Relaxed point defects in HfO2 (P21/c)

Each is one defect in a periodic cell, named by the atoms that it adds and removes. Nearby atoms may have rearranged, and its site needn't be the most stable one. Unless it was free, the lattice is the bulk crystal's, which may come from another functional.

Bi in place of one Hf atom (BiHf47O96, charge -1), relaxed in r2SCAN:
144
Lattice="-4.2497 10.3618 -5.2184 -4.2497 -10.3618 -5.2184 -6.8444 0 10.4574" pbc="T T T"
Bi -7.553 0.17 -8.911
O -8.822 -1.463 -7.642
O -6.862 -4.312 -7.029
O -6.809 0.894 -6.875
Hf -10.27 -0.214 -6.728
Hf -8.047 -2.835 -6.289
Hf -8.055 2.375 -6.275
O -6.325 -1.73 -6.023
O -6.327 3.476 -6.008
O -4.576 -9.011 -5.465
O -4.489 -3.914 -5.34
O -9.617 1.24 -5.278
O -4.468 1.26 -5.312
O -4.497 6.391 -5.338
O -9.127 -1.262 -5.069
O -7.297 -3.469 -4.394
O -7.32 1.752 -4.361
O -7.317 6.891 -4.416
Hf -5.566 -7.562 -4.134
Hf -10.691 -2.37 -4.118
Hf -5.583 -2.374 -4.134
Hf -5.582 2.808 -4.127
Hf -5.611 7.965 -4.143
Hf -8.468 -4.976 -3.686
Hf -3.349 -4.96 -3.695
Hf -8.481 0.217 -3.676
Hf -3.357 0.225 -3.69
Hf -8.475 5.39 -3.688
Hf -3.358 5.391 -3.704
O -6.749 -6.057 -3.408
O -11.86 -0.869 -3.392
O -6.759 -0.867 -3.415
O -6.757 4.313 -3.408
O -10.033 -3.849 -2.72
O -4.932 -3.845 -2.73
O -10.049 1.334 -2.691
O -4.94 1.329 -2.723
O -4.935 6.457 -2.741
O -5.056 -8.931 -2.602
O -4.41 -6.487 -2.494
O -9.56 -1.338 -2.47
O -4.455 -1.335 -2.499
O -9.548 3.842 -2.487
O -4.444 3.831 -2.494
O -7.727 -4.324 -1.795
O -2.612 -4.303 -1.804
O -12.849 0.863 -1.78
O -7.738 0.853 -1.779
O -2.629 0.873 -1.816
O -7.729 6.049 -1.795
Hf -6.005 -5.409 -1.526
Hf -11.132 -0.221 -1.497
Hf -6.01 -0.217 -1.523
Hf -6.01 4.959 -1.526
Hf -8.894 -2.813 -1.082
Hf -3.809 -2.81 -1.094
Hf -8.903 2.367 -1.071
Hf -3.788 2.374 -1.081
Hf -8.898 7.558 -1.074
O -7.178 -6.914 -0.801
O -12.31 -1.721 -0.78
O -7.181 -1.732 -0.808
O -2.158 -1.689 -0.808
O -7.183 3.448 -0.805
O -2.101 3.494 -0.8
O -7.199 8.645 -0.779
O -10.453 -3.943 -0.114
O -5.373 -3.935 -0.114
O -10.468 1.252 -0.091
O -5.361 1.254 -0.116
O -10.464 6.442 -0.102
O -5.362 6.43 -0.11
O -9.978 -6.443 0.127
O -4.878 -6.441 0.123
O -9.976 -1.268 0.129
O -4.889 -1.257 0.119
O -9.959 3.937 0.123
O -4.878 3.925 0.119
O -8.159 -8.636 0.822
O -13.279 -3.452 0.824
O -8.16 -3.456 0.815
O -8.161 1.721 0.822
O -3.055 1.731 0.811
O -13.241 1.876 0.778
O -8.156 6.9 0.82
Hf -6.44 -7.564 1.1
Hf -11.516 -2.413 1.094
Hf -6.441 -2.374 1.09
Hf -11.529 2.833 1.091
Hf -6.442 2.801 1.087
Hf -9.32 -4.973 1.534
Hf -9.337 0.209 1.55
Hf -4.22 0.215 1.523
Hf -9.325 5.401 1.543
O -7.6 -6.04 1.799
O -7.602 -0.861 1.804
O -2.511 -0.859 1.796
O -7.607 4.31 1.808
O -12.7 4.352 1.809
O -12.516 -0.893 1.88
O -10.891 -3.859 2.506
O -5.782 -3.845 2.496
O -10.887 1.347 2.526
O -5.793 1.337 2.491
O -10.893 6.523 2.511
O -10.415 -6.508 2.734
O -5.302 -1.342 2.727
O -5.299 3.841 2.731
O -10.404 3.858 2.749
O -10.406 9.032 2.701
O -10.311 -1.348 2.775
O -8.575 -4.306 3.418
O -3.514 0.84 3.435
O -8.577 0.871 3.432
O -8.579 6.039 3.429
Hf -11.992 -5.397 3.715
Hf -6.855 -5.388 3.699
Hf -6.862 -0.216 3.699
Hf -11.994 4.955 3.714
Hf -6.867 4.957 3.698
Hf -11.944 -0.23 3.757
Hf -9.76 -7.968 4.133
Hf -4.648 2.368 4.139
Hf -9.782 7.552 4.141
Hf -9.744 -2.815 4.153
Hf -9.759 2.375 4.154
O -8.014 -6.876 4.39
O -8.025 -1.723 4.43
O -8.037 3.456 4.422
O -6.213 1.257 5.099
O -10.963 8.964 5.205
O -10.856 -6.411 5.343
O -5.724 -1.252 5.335
O -10.849 -1.257 5.364
O -10.841 3.905 5.355
O -9.014 -3.451 6.046
O -9.008 1.716 6.041
Hf -7.292 -2.368 6.315
Hf -7.299 2.805 6.315
Hf -5.082 0.214 6.749
O -8.486 -0.871 7.035
O -8.478 4.307 7.039
O -6.638 1.33 7.685
Hf -7.751 -0.223 8.916

Bi in place of one Hf atom (BiHf47O96, atomic moments summing to 0.9 μB), relaxed in r2SCAN:
144
Lattice="-4.2497 10.3618 -5.2184 -4.2497 -10.3618 -5.2184 -6.8444 0 10.4574" pbc="T T T"
Bi -7.572 0.185 -8.9
O -8.759 -1.408 -7.672
O -6.863 -4.311 -7.024
O -6.824 0.884 -6.93
Hf -10.279 -0.219 -6.718
Hf -8.039 -2.826 -6.285
Hf -8.052 2.39 -6.272
O -6.318 -1.721 -6.024
O -6.325 3.471 -6.012
O -4.54 -9.049 -5.419
O -4.489 -3.916 -5.339
O -9.614 1.25 -5.301
O -4.48 1.26 -5.319
O -4.495 6.42 -5.336
O -9.127 -1.259 -5.08
O -7.295 -3.464 -4.399
O -7.309 1.738 -4.382
O -7.316 6.894 -4.412
Hf -5.58 -7.544 -4.139
Hf -10.692 -2.373 -4.116
Hf -5.579 -2.374 -4.132
Hf -5.581 2.812 -4.125
Hf -5.615 7.962 -4.132
Hf -8.475 -4.969 -3.686
Hf -3.349 -4.963 -3.695
Hf -8.474 0.215 -3.679
Hf -3.358 0.225 -3.69
Hf -8.481 5.39 -3.683
Hf -3.357 5.394 -3.698
O -6.753 -6.048 -3.412
O -11.865 -0.869 -3.396
O -6.754 -0.868 -3.413
O -6.758 4.313 -3.407
O -4.995 -8.978 -2.656
O -10.036 -3.848 -2.716
O -4.928 -3.845 -2.728
O -10.045 1.332 -2.703
O -4.934 1.336 -2.72
O -4.933 6.483 -2.729
O -4.43 -6.503 -2.491
O -9.558 -1.335 -2.476
O -4.448 -1.333 -2.494
O -9.552 3.841 -2.483
O -4.444 3.842 -2.492
O -7.729 -4.318 -1.796
O -2.615 -4.309 -1.803
O -12.85 0.864 -1.783
O -7.733 0.86 -1.787
O -2.627 0.873 -1.811
O -7.732 6.049 -1.794
Hf -6.011 -5.401 -1.522
Hf -11.128 -0.217 -1.504
Hf -6.011 -0.216 -1.52
Hf -6.013 4.961 -1.52
Hf -8.894 -2.807 -1.08
Hf -3.804 -2.81 -1.092
Hf -8.901 2.367 -1.072
Hf -3.793 2.378 -1.08
Hf -8.906 7.554 -1.073
O -7.182 -6.908 -0.797
O -12.308 -1.717 -0.779
O -7.181 -1.726 -0.802
O -2.109 -1.715 -0.81
O -7.185 3.453 -0.8
O -2.086 3.478 -0.806
O -7.196 8.64 -0.784
O -10.461 -3.933 -0.11
O -5.368 -3.931 -0.113
O -10.47 1.254 -0.095
O -5.359 1.254 -0.112
O -10.468 6.438 -0.1
O -5.359 6.433 -0.107
O -9.98 -6.439 0.126
O -4.877 -6.441 0.125
O -9.979 -1.263 0.128
O -4.878 -1.257 0.12
O -9.969 3.932 0.13
O -4.877 3.924 0.122
O -8.161 -8.641 0.819
O -8.16 -3.458 0.816
O -13.279 -3.446 0.83
O -8.161 1.719 0.821
O -3.052 1.727 0.809
O -13.261 1.832 0.794
O -8.159 6.903 0.821
Hf -6.445 -7.562 1.1
Hf -11.52 -2.414 1.087
Hf -6.441 -2.374 1.093
Hf -11.524 2.829 1.104
Hf -6.443 2.802 1.091
Hf -9.323 -4.97 1.533
Hf -9.335 0.213 1.544
Hf -4.221 0.216 1.526
Hf -9.326 5.401 1.542
O -7.609 -6.048 1.811
O -7.611 -0.866 1.81
O -2.505 -0.864 1.808
O -12.711 4.333 1.818
O -7.609 4.311 1.812
O -12.576 -0.874 1.857
O -10.893 -3.856 2.506
O -5.79 -3.847 2.501
O -10.894 1.343 2.522
O -5.79 1.334 2.497
O -10.896 6.518 2.51
O -10.418 -6.509 2.733
O -5.304 -1.338 2.732
O -5.302 3.843 2.732
O -10.408 3.856 2.746
O -10.417 9.026 2.724
O -10.369 -1.344 2.764
O -8.582 -4.315 3.424
O -8.589 0.867 3.433
O -3.497 0.855 3.431
O -8.582 6.045 3.433
Hf -11.991 -5.393 3.712
Hf -6.863 -5.395 3.706
Hf -6.87 -0.217 3.703
Hf -11.991 4.963 3.714
Hf -6.866 4.958 3.701
Hf -11.935 -0.226 3.762
Hf -9.765 -7.967 4.123
Hf -4.653 2.372 4.142
Hf -9.768 7.546 4.141
Hf -9.75 -2.817 4.153
Hf -9.759 2.379 4.152
O -8.028 -6.891 4.414
O -8.036 -1.725 4.428
O -8.041 3.458 4.422
O -6.218 1.256 5.105
O -10.856 -6.42 5.345
O -5.732 -1.255 5.342
O -10.923 9.031 5.275
O -10.845 -1.255 5.362
O -10.849 3.918 5.356
O -9.018 -3.458 6.044
O -9.018 1.723 6.042
Hf -7.299 -2.372 6.317
Hf -7.303 2.808 6.312
Hf -5.085 0.213 6.752
O -8.486 -0.868 7.031
O -8.479 4.314 7.036
O -6.647 1.334 7.7
Hf -7.756 -0.217 8.909
